Relaxed crystal structures

Y3N2 (R-3m), relaxed in r2SCAN:
{"group": "R-3m", "cell": {"a": 3.494, "c": 26.261}, "sites": [["Y", "3a", 0, 0, 0], ["Y", "6c", 0, 0, 0.2296], ["N", "6c", 0, 0, 0.3886]]}

Y2ZrN3 (C2/m), relaxed in r2SCAN:
{"group": "C2/m", "cell": {"a": 5.837, "b": 10.105, "c": 5.863, "beta": 109.39}, "sites": [["Zr", "4g", 0, 0.1666, 0], ["Y", "2b", 0, 0.5, 0], ["Y", "2c", 0, 0, 0.5], ["Y", "4h", 0, 0.6663, 0.5], ["N", "4i", 0.2329, 0, 0.2344], ["N", "8j", 0.2514, 0.3275, 0.2364]]}
